Relaxed surfaces of MgPd2In2Sn (R3m)

Miller indices refer to the conventional cell with roughly a = 4.5 Å, c = 21.8 Å. A slab's termination, or an adsorbate's site, needn't be the most stable one. Unless it was free, the lattice is the bulk crystal's, which may come from another functional.

A (0001) slab (2 In, 1 Mg, 2 Pd and 1 Sn atoms), relaxed in RPBE with the first 3 atoms held:
6
Lattice="4.6093 0 0 -2.3046 3.9917 0 0 0 19.8524" pbc="T T F"
In 0 0 5.918
Pd 2.305 1.331 6.813
Mg 0 2.661 7.723
Sn 2.305 1.331 9.533
Pd 0 2.661 10.471
In 0 0 11.419

A (0001) slab with H added as an adsorbate (1 H, 6 In, 3 Mg, 6 Pd and 3 Sn atoms), relaxed in RPBE with the first 9 atoms held:
19
Lattice="0 7.9835 0 -6.9139 3.9917 0 0 0 19.8524" pbc="T T F"
In 0 0 5.918
In -2.305 3.992 5.918
In -4.609 7.983 5.918
Pd -4.609 2.661 6.872
Pd 0 2.661 6.872
Pd -2.305 6.653 6.872
Sn -2.305 1.331 7.791
Sn -4.609 5.322 7.791
Sn 0 5.322 7.791
Mg -4.609 2.683 9.586
Mg -6.903 6.656 9.578
Mg -2.316 6.656 9.578
Pd -2.311 1.337 10.538
Pd -6.907 9.32 10.538
Pd -4.609 5.359 10.639
In -2.272 3.989 11.368
In -4.609 8.041 11.444
In -0.032 7.981 11.368
H -4.609 5.874 12.235

A (0001) slab with H added as an adsorbate (1 H, 6 In, 3 Mg, 6 Pd and 3 Sn atoms), relaxed in RPBE with the first 9 atoms held:
19
Lattice="0 7.9835 0 -6.9139 3.9917 0 0 0 19.8524" pbc="T T F"
In 0 0 5.918
In -2.305 3.992 5.918
In -4.609 7.983 5.918
Pd -2.305 1.331 6.813
Pd -4.609 5.322 6.813
Pd 0 5.322 6.813
Mg -4.609 2.661 7.723
Mg 0 2.661 7.723
Mg -2.305 6.653 7.723
Sn -2.273 1.349 9.521
Sn -4.643 5.316 9.52
Sn -0.022 5.296 9.52
Pd -2.342 6.652 10.483
Pd -4.629 10.613 10.483
Pd -0.044 2.636 10.666
In -2.376 4.023 11.46
In -0.009 7.906 11.46
In -4.532 8.028 11.541
H -6.226 7.05 12.166

A (0001) slab with CO added as an adsorbate (1 C, 6 In, 3 Mg, 1 O, 6 Pd and 3 Sn atoms), relaxed in RPBE with the first 9 atoms held:
20
Lattice="0 7.9835 0 -6.9139 3.9917 0 0 0 19.8524" pbc="T T F"
In 0 0 5.918
In -2.305 3.992 5.918
In -4.609 7.983 5.918
Pd -4.609 2.661 6.872
Pd 0 2.661 6.872
Pd -2.305 6.653 6.872
Sn -2.305 1.331 7.791
Sn -4.609 5.322 7.791
Sn 0 5.322 7.791
Mg 0 2.737 9.56
Mg -2.239 6.615 9.559
Mg -4.675 10.607 9.559
Pd -2.305 1.331 10.501
Pd -4.609 5.322 10.501
Pd 0 5.322 10.879
In 0 0.159 11.339
In -2.442 3.912 11.338
In -4.472 7.904 11.339
C 0.001 5.324 12.844
O 0.001 5.323 14.005

A (0001) slab with CO added as an adsorbate (1 C, 6 In, 3 Mg, 1 O, 6 Pd and 3 Sn atoms), relaxed in RPBE with the first 9 atoms held:
20
Lattice="0 7.9835 0 -6.9139 3.9917 0 0 0 19.8524" pbc="T T F"
In 0 0 5.918
In -2.305 3.992 5.918
In -4.609 7.983 5.918
Pd -2.305 1.331 6.813
Pd -4.609 5.322 6.813
Pd 0 5.322 6.813
Mg -4.609 2.661 7.723
Mg 0 2.661 7.723
Mg -2.305 6.653 7.723
Sn -2.38 1.374 9.51
Sn -4.609 5.236 9.51
Sn -6.839 9.357 9.51
Pd 0 2.661 10.455
Pd -2.305 6.653 10.455
Pd -4.609 2.661 10.961
In -0.145 0.084 11.369
In -2.159 4.076 11.369
In -4.609 7.816 11.369
C -4.609 2.663 12.913
O -4.61 2.664 14.075
